Relaxed point defects in BeAl2SiN4 (Pna21)

Each is one defect in a periodic cell, named by the atoms that it adds and removes. Nearby atoms may have rearranged, and its site needn't be the most stable one. Unless it was free, the lattice is the bulk crystal's, which may come from another functional.

One interstitial Co atom (Al32Be16CoN64Si16, charge +3), loosely relaxed in r2SCAN:
129
Lattice="0 -5.9893 -9.6435 0 5.9893 -9.6435 10.3715 -5.9893 0" pbc="T T T"
N 9.462 -4.566 -17.546
N 6.865 -2.913 -17.524
N 1.705 -0.067 -17.494
N 4.414 -1.516 -17.4
Be 8.662 -5.992 -16.872
Al 6.027 -4.461 -16.9
Be 3.492 -2.987 -16.865
Si 0.895 -1.467 -16.869
N 8.678 -5.93 -15.099
N 8.557 -3.187 -15.068
N 3.502 -3.066 -15.088
N 6.136 -1.546 -15.119
N 0.922 -1.441 -15.118
N 5.973 -4.454 -15.002
N 3.458 0.079 -14.988
N 0.774 1.475 -14.992
Al 9.543 -7.416 -14.471
Al 6.932 -5.986 -14.485
Si 9.482 -4.555 -14.467
Si 4.328 -4.451 -14.463
Al 1.773 -2.951 -14.454
Be 6.854 -3.024 -14.469
Al 4.357 -1.513 -14.478
Be 1.732 -0.001 -14.444
N 9.46 -4.531 -12.719
N 4.268 -4.43 -12.717
N 6.89 -2.908 -12.694
N 1.704 -0.067 -12.672
N 4.275 1.558 -12.708
N 9.606 -7.46 -12.581
N 6.932 -6.054 -12.59
N 1.764 -2.896 -12.575
N 4.417 -1.523 -12.585
N 6.936 -0.06 -12.577
N 1.758 3.051 -12.575
Al 3.498 -5.981 -12.058
Al 6.04 -4.461 -12.066
Al 8.622 -3.001 -12.078
Al 3.457 0.007 -12.059
Al 0.849 1.459 -12.05
Al 8.629 -8.949 -12.038
Si 6.088 -7.493 -12.045
Be 8.653 -5.979 -12.04
Al 0.917 -4.424 -11.973
Be 3.503 -2.973 -12.035
Si 0.903 -1.459 -12.031
Si 6.076 -1.511 -12.046
N 6.118 -7.53 -10.3
N 8.686 -5.907 -10.262
N 3.496 -3.059 -10.262
N 6.12 -1.542 -10.306
N 0.928 -1.433 -10.279
N 8.692 0.082 -10.293
N 3.503 2.931 -10.266
N 0.938 4.548 -10.29
N 8.66 -9.057 -10.168
N 3.446 -5.91 -10.186
N 5.973 -4.451 -10.175
N 8.663 -3.041 -10.198
N 3.455 0.08 -10.165
N 0.795 1.47 -10.158
N 5.977 1.54 -10.175
N 0.808 -4.511 -10.137
Al 9.537 -7.449 -9.651
Al 6.932 -5.976 -9.652
Si 9.493 -4.497 -9.653
Al 4.358 -1.516 -9.663
Al 9.542 -1.454 -9.651
Al 6.931 0.01 -9.655
Si 9.5 -10.504 -9.635
Be 6.874 -8.978 -9.64
Al 4.355 -7.505 -9.65
Be 1.739 -5.983 -9.609
Si 4.303 -4.462 -9.637
Al 1.765 -2.965 -9.614
Be 6.88 -2.979 -9.647
Be 1.728 0.01 -9.638
Si 4.308 1.526 -9.64
Al 1.767 2.988 -9.632
N 9.441 -4.527 -7.89
N 4.264 -4.432 -7.889
N 6.868 -2.909 -7.884
N 4.268 1.567 -7.893
N 4.406 -1.531 -7.77
N 9.604 -1.444 -7.777
N 1.695 -0.058 -7.831
N 6.929 -0.063 -7.768
N 9.574 -7.452 -7.711
N 6.947 -6.047 -7.741
N 1.726 -2.898 -7.71
N 1.739 3.071 -7.742
Al 8.599 -9.036 -7.318
Be 8.667 -5.971 -7.297
Al 6.027 -4.45 -7.253
Al 8.61 -2.944 -7.319
Al 3.473 0.007 -7.288
Al 0.838 1.49 -7.285
Si 6.081 -7.498 -7.229
Al 3.453 -5.981 -7.235
Al 0.844 -4.521 -7.239
Be 3.497 -2.986 -7.215
Si 0.886 -1.452 -7.243
Si 6.074 -1.505 -7.241
N 6.113 -1.542 -5.491
N 8.751 -5.891 -5.373
N 5.984 -4.443 -5.352
N 3.496 -3.061 -5.442
N 8.562 -2.947 -5.414
N 0.896 -1.398 -5.416
N 3.519 0.068 -5.38
N 0.722 1.503 -5.338
Al 9.378 -7.671 -5.019
Si 9.373 -4.296 -4.911
Be 2.008 -0.1 -4.87
Al 6.906 -5.977 -4.81
Si 4.306 -4.471 -4.811
Al 1.762 -3.031 -4.81
Be 6.852 -2.954 -4.821
Al 4.387 -1.543 -4.839
Co 0.074 0.001 -4.186
N 9.515 -4.559 -3.128
N 1.666 -0.068 -3.05
N 9.644 -7.414 -3.037
N 6.899 -2.917 -3.04
N 4.411 -1.529 -2.948
Be 8.585 -5.972 -2.364
Al 6.026 -4.451 -2.415
Be 3.509 -3.003 -2.387
Si 0.934 -1.55 -2.35

One interstitial Co atom (Al32Be16CoN64Si16, charge +1, atomic moments summing to 2 μB), loosely relaxed in r2SCAN:
129
Lattice="0 -5.9893 -9.6435 0 5.9893 -9.6435 10.3715 -5.9893 0" pbc="T T T"
N 9.447 -4.549 -17.529
N 6.89 -2.914 -17.514
N 1.699 -0.063 -17.519
N 4.408 -1.538 -17.393
Be 8.659 -5.99 -16.875
Al 6.059 -4.472 -16.94
Be 3.494 -2.997 -16.879
Si 0.866 -1.447 -16.913
N 0.875 -1.346 -15.168
N 8.683 -5.911 -15.101
N 3.514 -3.07 -15.076
N 6.123 -1.556 -15.118
N 6.06 -4.448 -15.045
N 8.645 -3.068 -15
N 3.452 0.069 -14.997
N 0.786 1.469 -15.002
Al 1.682 -2.834 -14.612
Al 9.505 -7.447 -14.477
Al 6.953 -6.002 -14.482
Si 4.45 -4.471 -14.522
Si 9.49 -4.512 -14.465
Be 6.935 -2.985 -14.463
Al 4.366 -1.51 -14.472
Be 1.704 0.038 -14.463
Co 2.486 -4.561 -13.603
N 9.453 -4.556 -12.714
N 4.339 -4.47 -12.72
N 6.886 -2.932 -12.685
N 1.694 -0.077 -12.686
N 4.266 1.539 -12.708
N 9.585 -7.456 -12.587
N 6.931 -6.074 -12.591
N 1.709 -2.904 -12.614
N 4.409 -1.537 -12.582
N 9.585 -1.479 -12.578
N 6.921 -0.081 -12.586
N 1.735 3.043 -12.578
Al 8.624 -8.985 -12.066
Al 8.63 -3.011 -12.065
Si 0.88 -1.473 -12.053
Si 6.083 -1.527 -12.05
Al 3.442 -0.006 -12.064
Al 0.839 1.457 -12.057
Si 6.086 -7.518 -12.047
Al 3.482 -6.058 -12.008
Be 8.667 -5.994 -12.045
Al 0.77 -4.537 -12.003
Al 6.071 -4.481 -12.042
Be 3.52 -2.964 -12.024
N 6.115 -7.546 -10.299
N 8.681 -5.922 -10.27
N 3.5 -3.082 -10.277
N 6.114 -1.566 -10.304
N 0.927 -1.45 -10.304
N 8.682 0.07 -10.275
N 3.494 2.913 -10.259
N 0.92 4.529 -10.285
N 8.642 -9.062 -10.178
N 3.463 -5.932 -10.155
N 0.781 -4.532 -10.152
N 5.98 -4.469 -10.162
N 8.637 -3.079 -10.177
N 3.454 0.062 -10.171
N 0.788 1.454 -10.161
N 5.973 1.525 -10.17
Al 9.532 -7.467 -9.664
Al 1.75 -2.999 -9.658
Al 4.354 -1.532 -9.658
Al 9.519 -1.482 -9.667
Al 6.932 -0.013 -9.668
Si 9.474 -10.506 -9.628
Be 6.905 -8.982 -9.639
Al 4.36 -7.531 -9.638
Be 1.713 -5.999 -9.63
Al 6.938 -6 -9.643
Si 4.311 -4.481 -9.63
Si 9.484 -4.519 -9.638
Be 6.902 -3.003 -9.63
Be 1.715 -0.009 -9.637
Si 4.303 1.507 -9.641
Al 1.747 2.984 -9.642
N 9.449 -4.551 -7.888
N 4.267 -4.44 -7.886
N 6.882 -2.928 -7.858
N 4.273 1.549 -7.888
N 9.591 -7.456 -7.772
N 6.925 -6.064 -7.755
N 1.742 -2.927 -7.773
N 4.409 -1.542 -7.765
N 9.576 -1.463 -7.781
N 1.699 -0.081 -7.848
N 6.928 -0.085 -7.781
N 1.733 3.076 -7.737
Al 0.843 -4.514 -7.253
Al 8.629 -2.997 -7.251
Si 0.885 -1.495 -7.252
Al 3.457 -0.01 -7.264
Al 0.839 1.466 -7.265
Al 8.633 -8.983 -7.247
Si 6.083 -7.509 -7.224
Al 3.445 -5.991 -7.247
Be 8.665 -5.992 -7.225
Al 6.031 -4.47 -7.243
Be 3.482 -3.001 -7.222
Si 6.081 -1.523 -7.234
N 6.123 -1.555 -5.483
N 0.899 -1.492 -5.498
N 8.688 -5.92 -5.445
N 3.496 -3.073 -5.443
N 8.644 -3.064 -5.357
N 3.507 0.066 -5.363
N 0.782 1.481 -5.359
N 5.973 -4.461 -5.349
Be 1.616 -0.156 -4.893
Al 9.514 -7.476 -4.826
Al 6.935 -5.989 -4.833
Si 4.304 -4.479 -4.814
Si 9.473 -4.508 -4.814
Al 1.75 -3.019 -4.824
Be 6.898 -3 -4.814
Al 4.37 -1.545 -4.829
N 9.431 -4.556 -3.069
N 6.882 -2.931 -3.038
N 1.677 -0.136 -2.995
N 4.415 -1.563 -2.937
Be 8.65 -5.999 -2.401
Al 6.03 -4.475 -2.423
Be 3.48 -3.018 -2.394
Si 0.874 -1.524 -2.384

One interstitial Co atom (Al32Be16CoN64Si16, charge -1), loosely relaxed in r2SCAN:
129
Lattice="0 -5.9893 -9.6435 0 5.9893 -9.6435 10.3715 -5.9893 0" pbc="T T T"
N 9.447 -4.543 -17.551
N 6.883 -2.902 -17.527
N 1.689 -0.072 -17.506
N 4.401 -1.52 -17.423
Be 8.673 -5.999 -16.899
Al 6.012 -4.442 -16.931
Be 3.476 -2.983 -16.869
Si 0.882 -1.472 -16.863
N 8.695 -5.966 -15.184
N 6.102 -1.52 -15.152
N 5.92 -4.414 -15.077
N 3.48 -3.046 -15.109
N 0.919 -1.441 -15.116
N 8.641 -3.045 -15.017
N 3.444 0.08 -15.004
N 0.755 1.454 -14.997
Al 6.883 -5.956 -14.562
Al 9.524 -7.452 -14.464
Si 4.287 -4.45 -14.473
Al 1.744 -2.988 -14.476
Be 6.894 -2.999 -14.473
Al 4.346 -1.513 -14.491
Be 1.695 0.01 -14.455
Si 9.411 -4.531 -14.435
Co 7.88 -5.035 -12.779
N 6.373 -6.053 -12.741
N 9.649 -4.511 -12.657
N 4.174 -4.375 -12.726
N 6.827 -2.83 -12.726
N 1.728 -0.084 -12.666
N 4.263 1.554 -12.719
N 9.692 -7.53 -12.568
N 1.767 -2.94 -12.585
N 4.391 -1.509 -12.592
N 9.571 -1.47 -12.572
N 6.913 -0.028 -12.59
N 1.749 3.075 -12.58
Al 8.62 -8.978 -12.067
Si 5.966 -7.524 -12.074
Al 3.442 -5.987 -12.091
Al 0.843 -4.518 -12.074
Be 3.451 -2.985 -12.059
Si 6.06 -1.468 -12.065
Al 3.465 0.007 -12.071
Al 5.91 -4.373 -12.038
Al 8.592 -3.009 -12.036
Si 0.964 -1.51 -12.034
Al 0.949 1.488 -12.017
Be 9.127 -6.109 -11.877
N 6.105 -7.534 -10.322
N 3.492 -3.063 -10.265
N 6.106 -1.533 -10.313
N 0.957 -1.45 -10.283
N 8.677 0.075 -10.275
N 3.489 2.925 -10.263
N 0.926 4.547 -10.301
N 8.643 -9.053 -10.179
N 8.765 -5.951 -10.206
N 3.452 -5.907 -10.185
N 0.785 -4.523 -10.179
N 3.458 0.078 -10.18
N 5.965 1.547 -10.181
N 5.951 -4.431 -10.148
N 8.649 -3.068 -10.144
N 0.825 1.468 -10.127
Al 4.346 -7.501 -9.67
Al 6.956 -5.972 -9.726
Al 4.345 -1.518 -9.666
Al 9.535 -1.471 -9.663
Al 6.925 0.013 -9.668
Si 9.485 -10.501 -9.648
Be 6.896 -8.96 -9.648
Al 9.57 -7.496 -9.611
Be 1.711 -5.99 -9.642
Si 4.29 -4.467 -9.626
Si 9.516 -4.505 -9.611
Al 1.753 -3.007 -9.636
Be 6.898 -2.987 -9.636
Be 1.73 -0.002 -9.61
Si 4.293 1.524 -9.644
Al 1.754 3.013 -9.629
N 9.461 -4.536 -7.865
N 4.25 -4.434 -7.881
N 6.882 -2.915 -7.872
N 4.246 1.557 -7.904
N 6.93 -6.048 -7.804
N 1.729 -2.93 -7.751
N 4.392 -1.531 -7.778
N 9.598 -1.468 -7.783
N 1.699 -0.078 -7.838
N 6.905 -0.065 -7.785
N 9.602 -7.462 -7.74
N 1.736 3.076 -7.748
Si 6.077 -7.485 -7.253
Al 6.029 -4.464 -7.269
Al 8.626 -8.988 -7.242
Al 3.436 -5.988 -7.244
Be 8.664 -5.984 -7.228
Al 0.825 -4.525 -7.229
Be 3.469 -2.996 -7.214
Al 8.63 -2.982 -7.242
Si 0.895 -1.483 -7.204
Si 6.063 -1.518 -7.249
Al 3.45 0.001 -7.236
Al 0.851 1.475 -7.231
N 3.479 -3.067 -5.45
N 6.088 -1.562 -5.518
N 0.923 -1.444 -5.46
N 8.677 -5.912 -5.445
N 5.965 -4.449 -5.369
N 8.635 -3.062 -5.348
N 3.449 0.077 -5.346
N 0.784 1.467 -5.339
Al 9.522 -7.467 -4.826
Al 6.924 -5.976 -4.842
Si 4.295 -4.467 -4.828
Si 9.481 -4.507 -4.815
Al 1.723 -3.015 -4.827
Be 6.886 -2.974 -4.829
Al 4.339 -1.522 -4.819
Be 1.71 -0.005 -4.802
N 9.445 -4.544 -3.065
N 6.867 -2.898 -3.047
N 1.678 -0.077 -3.034
N 4.289 -1.614 -2.927
Be 8.66 -5.984 -2.409
Al 6.022 -4.44 -2.434
Be 3.444 -2.997 -2.406
Si 0.878 -1.485 -2.408

One interstitial Co atom (Al32Be16CoN64Si16, charge -3), loosely relaxed in r2SCAN:
129
Lattice="0 -5.9893 -9.6435 0 5.9893 -9.6435 10.3715 -5.9893 0" pbc="T T T"
N 9.419 -4.546 -17.533
N 6.879 -2.921 -17.521
N 1.701 -0.067 -17.54
N 4.413 -1.555 -17.412
Be 8.666 -5.988 -16.869
Al 6.039 -4.472 -16.909
Be 3.506 -3.022 -16.901
Si 0.881 -1.458 -16.922
N 3.54 -3.14 -15.191
N 0.909 -1.389 -15.218
N 8.692 -5.927 -15.099
N 6.091 -1.553 -15.126
N 0.763 1.498 -15.059
N 6.013 -4.47 -15.037
N 8.624 -3.055 -15.02
N 3.449 0.111 -15.043
Al 1.755 -2.945 -14.564
Al 6.947 -5.993 -14.471
Si 4.337 -4.502 -14.485
Si 9.48 -4.501 -14.49
Be 6.883 -2.992 -14.467
Al 4.267 -1.529 -14.461
Be 1.707 0.012 -14.493
Al 9.585 -7.463 -14.422
N 1.1 -2.849 -12.873
N 4.429 -4.581 -12.774
N 1.592 0.069 -12.751
N 9.408 -4.51 -12.736
N 6.884 -2.913 -12.685
Co 2.837 -2.077 -12.67
N 4.249 1.594 -12.724
N 6.928 -6.062 -12.582
N 9.566 -1.481 -12.605
N 4.568 -1.285 -12.634
N 6.994 -0.047 -12.582
N 1.72 3.053 -12.606
N 9.463 -7.316 -12.534
Al 8.686 -8.989 -12.096
Si 6.064 -7.499 -12.056
Al 6.072 -4.472 -12.052
Al 8.613 -2.978 -12.082
Si 6.124 -1.477 -12.056
Si 0.816 -1.384 -12.072
Al 3.381 0.04 -12.082
Al 0.783 1.528 -12.078
Be 8.611 -5.962 -12.048
Al 3.328 -5.909 -12.033
Al 1.112 -4.497 -12.035
Be 3.335 -3.714 -11.775
N 6.126 -7.55 -10.301
N 8.671 -5.899 -10.254
N 6.147 -1.557 -10.3
N 0.904 -1.433 -10.303
N 8.672 0.07 -10.276
N 3.496 2.915 -10.283
N 0.923 4.547 -10.342
N 8.631 -9.062 -10.186
N 3.592 -3.116 -10.153
N 8.637 -3.061 -10.19
N 3.444 0.083 -10.18
N 0.767 1.479 -10.184
N 5.97 1.524 -10.195
N 3.501 -5.962 -10.098
N 0.746 -4.558 -10.114
N 6.01 -4.473 -10.149
Al 1.782 -3.036 -9.776
Be 6.909 -8.986 -9.661
Al 4.368 -7.539 -9.658
Al 9.523 -7.466 -9.685
Al 4.365 -1.525 -9.71
Al 9.533 -1.464 -9.691
Be 1.71 -0.017 -9.656
Al 6.936 -0.002 -9.667
Si 4.301 1.509 -9.663
Al 1.745 3.004 -9.688
Si 9.469 -10.507 -9.646
Be 1.718 -5.97 -9.647
Al 6.939 -6.005 -9.639
Si 4.349 -4.517 -9.572
Si 9.474 -4.5 -9.641
Be 6.909 -2.994 -9.625
N 9.446 -4.537 -7.898
N 1.7 -0.077 -7.894
N 4.283 1.535 -7.925
N 9.585 -7.453 -7.789
N 6.928 -6.073 -7.752
N 4.311 -4.462 -7.837
N 1.749 -2.921 -7.826
N 6.899 -2.924 -7.838
N 4.422 -1.529 -7.79
N 9.583 -1.46 -7.809
N 6.925 -0.08 -7.777
N 1.731 3.074 -7.806
Al 8.625 -8.977 -7.258
Al 3.447 -6.005 -7.263
Al 0.84 -4.503 -7.311
Be 3.486 -2.994 -7.251
Si 0.896 -1.495 -7.28
Al 3.453 -0.01 -7.273
Al 0.849 1.467 -7.28
Si 6.071 -7.517 -7.217
Be 8.675 -5.986 -7.22
Al 6.059 -4.474 -7.211
Al 8.653 -2.981 -7.221
Si 6.075 -1.516 -7.228
N 8.69 -5.909 -5.459
N 3.499 -3.05 -5.461
N 6.111 -1.552 -5.474
N 0.914 -1.464 -5.539
N 3.469 0.053 -5.398
N 0.808 1.448 -5.426
N 5.988 -4.457 -5.328
N 8.673 -3.06 -5.332
Al 9.536 -7.457 -4.857
Al 1.741 -2.996 -4.86
Be 1.706 -0.019 -4.869
Al 6.939 -6.003 -4.82
Si 4.296 -4.464 -4.828
Si 9.541 -4.515 -4.784
Be 6.919 -2.991 -4.794
Al 4.339 -1.51 -4.807
N 1.644 -0.192 -3.17
N 9.473 -4.589 -3.056
N 6.887 -2.916 -3.032
N 4.38 -1.516 -2.915
Al 6.029 -4.473 -2.456
Si 0.866 -1.496 -2.457
Be 8.693 -5.956 -2.425
Be 3.48 -2.973 -2.427

One interstitial Co atom (Al32Be16CoN64Si16, charge -2, atomic moments summing to 0.4 μB), loosely relaxed in r2SCAN:
129
Lattice="0 -5.9893 -9.6435 0 5.9893 -9.6435 10.3715 -5.9893 0" pbc="T T T"
N 9.432 -4.538 -17.542
N 6.878 -2.917 -17.524
N 1.693 -0.061 -17.534
N 4.407 -1.541 -17.417
Be 8.661 -5.983 -16.877
Al 6.035 -4.465 -16.907
Be 3.495 -3.016 -16.897
Si 0.878 -1.459 -16.908
N 3.531 -3.134 -15.184
N 0.902 -1.4 -15.193
N 8.682 -5.912 -15.107
N 6.088 -1.551 -15.133
N 6.001 -4.465 -15.029
N 8.622 -3.049 -15.019
N 3.44 0.114 -15.041
N 0.761 1.499 -15.042
Al 6.939 -5.989 -14.482
Si 4.325 -4.5 -14.494
Si 9.474 -4.494 -14.486
Be 6.878 -2.983 -14.471
Al 1.762 -2.939 -14.522
Al 4.27 -1.52 -14.467
Be 1.706 0.012 -14.481
Al 9.557 -7.446 -14.448
N 4.4 -4.596 -12.764
N 1.206 -2.894 -12.771
N 9.413 -4.509 -12.735
N 6.879 -2.909 -12.687
N 1.608 0.054 -12.736
N 4.251 1.614 -12.726
N 9.487 -7.336 -12.556
N 6.929 -6.063 -12.591
Co 2.868 -2.026 -12.646
N 9.576 -1.467 -12.604
N 4.584 -1.234 -12.649
N 7.005 -0.04 -12.582
N 1.724 3.071 -12.606
Al 8.667 -8.975 -12.095
Si 6.071 -7.501 -12.059
Be 8.622 -5.964 -12.056
Al 0.932 -4.537 -12.057
Al 6.074 -4.474 -12.061
Al 8.615 -2.973 -12.083
Si 6.129 -1.465 -12.06
Si 0.819 -1.391 -12.056
Al 3.398 0.08 -12.064
Al 0.791 1.529 -12.081
Al 3.385 -5.98 -12.049
Be 3.42 -3.642 -11.813
N 6.118 -7.542 -10.306
N 8.666 -5.894 -10.263
N 6.135 -1.552 -10.305
N 0.892 -1.416 -10.291
N 8.677 0.079 -10.276
N 3.492 2.922 -10.283
N 0.919 4.554 -10.333
N 8.635 -9.052 -10.19
N 5.988 -4.466 -10.161
N 3.536 -3.126 -10.18
N 8.632 -3.055 -10.191
N 3.439 0.095 -10.17
N 0.766 1.487 -10.186
N 5.969 1.531 -10.197
N 3.478 -5.952 -10.134
N 0.768 -4.538 -10.15
Be 6.903 -8.983 -9.659
Al 4.359 -7.532 -9.66
Al 9.512 -7.452 -9.67
Al 1.745 -2.996 -9.716
Al 4.348 -1.525 -9.723
Al 9.528 -1.461 -9.682
Al 6.932 0.005 -9.668
Si 4.301 1.519 -9.656
Al 1.741 3.008 -9.68
Si 9.477 -10.496 -9.65
Be 1.713 -5.977 -9.644
Al 6.932 -5.994 -9.646
Si 4.33 -4.515 -9.583
Si 9.473 -4.495 -9.643
Be 6.9 -2.988 -9.631
Be 1.701 0.003 -9.649
N 4.294 -4.458 -7.852
N 9.445 -4.532 -7.898
N 1.692 -0.066 -7.883
N 4.279 1.544 -7.918
N 9.58 -7.444 -7.777
N 6.922 -6.065 -7.76
N 1.735 -2.912 -7.803
N 6.889 -2.924 -7.849
N 4.412 -1.531 -7.8
N 9.58 -1.455 -7.798
N 6.921 -0.073 -7.779
N 1.729 3.08 -7.798
Al 8.623 -8.974 -7.258
Al 3.439 -5.999 -7.256
Al 0.838 -4.502 -7.284
Si 0.887 -1.476 -7.261
Al 3.449 -0.007 -7.278
Al 0.845 1.48 -7.267
Si 6.068 -7.51 -7.225
Be 8.665 -5.979 -7.222
Al 6.047 -4.471 -7.22
Be 3.482 -2.99 -7.246
Al 8.642 -2.979 -7.232
Si 6.07 -1.515 -7.241
N 8.68 -5.903 -5.46
N 3.493 -3.049 -5.468
N 6.108 -1.549 -5.486
N 0.914 -1.446 -5.517
N 3.462 0.052 -5.394
N 0.801 1.462 -5.404
N 5.978 -4.454 -5.334
N 8.66 -3.055 -5.34
Al 9.529 -7.45 -4.857
Al 1.739 -2.988 -4.858
Be 1.708 0 -4.858
Al 6.928 -5.999 -4.825
Si 4.29 -4.461 -4.83
Si 9.521 -4.508 -4.806
Be 6.91 -2.989 -4.806
Al 4.342 -1.516 -4.827
N 9.458 -4.576 -3.065
N 1.667 -0.141 -3.117
N 6.888 -2.913 -3.04
N 4.392 -1.531 -2.932
Al 6.029 -4.468 -2.456
Be 8.677 -5.958 -2.423
Be 3.483 -2.973 -2.426
Si 0.872 -1.487 -2.444

One interstitial Co atom (Al32Be16CoN64Si16, atomic moments summing to 1 μB), loosely relaxed in r2SCAN:
129
Lattice="0 -5.9893 -9.6435 0 5.9893 -9.6435 10.3715 -5.9893 0" pbc="T T T"
N 9.438 -4.548 -17.532
N 6.884 -2.927 -17.53
N 1.683 -0.078 -17.521
N 4.412 -1.525 -17.415
Be 8.653 -5.991 -16.877
Al 6.03 -4.461 -16.885
Be 3.48 -3.003 -16.889
Si 0.874 -1.483 -16.896
N 6.163 -1.547 -15.179
N 0.893 -1.44 -15.156
N 8.67 -5.916 -15.1
N 3.514 -3.084 -15.139
N 3.443 0.122 -15.06
N 5.969 -4.455 -14.989
N 8.637 -3.068 -15.005
N 0.775 1.463 -15.006
Al 4.396 -1.469 -14.613
Al 9.52 -7.46 -14.491
Al 6.924 -5.987 -14.484
Si 4.291 -4.475 -14.477
Si 9.479 -4.513 -14.473
Al 1.74 -2.985 -14.518
Be 6.902 -2.984 -14.471
Be 1.708 -0.012 -14.487
Co 2.921 -1.72 -12.865
N 4.646 -1.165 -12.757
N 4.235 -4.477 -12.711
N 9.439 -4.547 -12.724
N 6.882 -2.904 -12.696
N 1.666 -0.063 -12.684
N 9.556 -7.439 -12.592
N 6.906 -6.043 -12.592
N 1.572 -3.036 -12.562
N 9.591 -1.471 -12.595
N 7.03 -0.025 -12.587
N 1.737 3.053 -12.599
Al 8.625 -8.989 -12.078
Si 6.074 -7.496 -12.062
Al 3.432 -6.036 -12.07
Be 8.645 -5.98 -12.058
Al 0.775 -4.6 -12.05
Al 6.011 -4.441 -12.083
Al 8.627 -2.997 -12.082
Si 6.152 -1.45 -12.078
Al 0.822 1.474 -12.081
Si 0.819 -1.485 -12.008
Al 3.484 0.177 -12.005
Be 3.273 -3.37 -11.868
N 6.109 -7.537 -10.312
N 8.674 -5.915 -10.283
N 6.109 -1.546 -10.326
N 0.895 -1.448 -10.276
N 8.675 0.069 -10.271
N 3.496 2.924 -10.276
N 0.917 4.534 -10.315
N 8.635 -9.062 -10.185
N 3.449 -5.931 -10.177
N 0.764 -4.552 -10.161
N 5.958 -4.451 -10.189
N 3.46 -3.121 -10.224
N 8.631 -3.071 -10.192
N 0.779 1.46 -10.186
N 5.968 1.534 -10.196
N 3.45 0.099 -10.149
Be 6.898 -8.987 -9.654
Al 4.35 -7.517 -9.663
Al 6.926 -5.977 -9.681
Si 9.478 -4.511 -9.652
Be 6.89 -2.987 -9.65
Al 4.332 -1.532 -9.706
Al 9.523 -1.477 -9.674
Al 6.923 0.004 -9.663
Al 1.742 2.988 -9.669
Si 9.469 -10.51 -9.633
Al 9.502 -7.462 -9.644
Be 1.695 -6.005 -9.637
Si 4.306 -4.5 -9.619
Al 1.705 -3.011 -9.636
Be 1.698 0 -9.632
Si 4.312 1.534 -9.627
N 9.448 -4.544 -7.905
N 4.276 -4.441 -7.888
N 6.877 -2.919 -7.873
N 1.689 -0.078 -7.867
N 4.273 1.558 -7.89
N 9.58 -7.454 -7.761
N 6.929 -6.051 -7.796
N 1.722 -2.929 -7.76
N 4.399 -1.534 -7.797
N 9.578 -1.465 -7.786
N 6.912 -0.067 -7.773
N 1.732 3.064 -7.782
Si 6.099 -7.5 -7.268
Al 3.433 -5.98 -7.277
Al 6.037 -4.467 -7.251
Al 8.626 -2.993 -7.259
Al 3.444 -0.003 -7.267
Al 0.838 1.469 -7.261
Al 8.625 -8.986 -7.246
Be 8.663 -5.983 -7.236
Al 0.831 -4.526 -7.25
Be 3.476 -2.991 -7.238
Si 0.882 -1.479 -7.231
Si 6.065 -1.515 -7.247
N 8.686 -5.912 -5.469
N 3.491 -3.049 -5.471
N 6.105 -1.547 -5.495
N 0.92 -1.444 -5.486
N 5.977 -4.456 -5.359
N 8.637 -3.067 -5.367
N 3.45 0.069 -5.371
N 0.785 1.461 -5.374
Al 1.743 -2.998 -4.853
Al 4.345 -1.518 -4.85
Al 9.528 -7.459 -4.847
Al 6.944 -5.983 -4.836
Si 4.299 -4.451 -4.844
Si 9.488 -4.511 -4.834
Be 6.898 -2.988 -4.827
Be 1.707 -0.004 -4.829
N 9.431 -4.553 -3.086
N 4.279 -4.338 -3.094
N 6.886 -2.901 -3.052
N 4.407 -1.528 -2.956
N 1.686 -0.102 -3.045
Al 6.05 -4.455 -2.454
Be 8.673 -5.976 -2.414
Be 3.488 -2.962 -2.422
Si 0.882 -1.504 -2.42
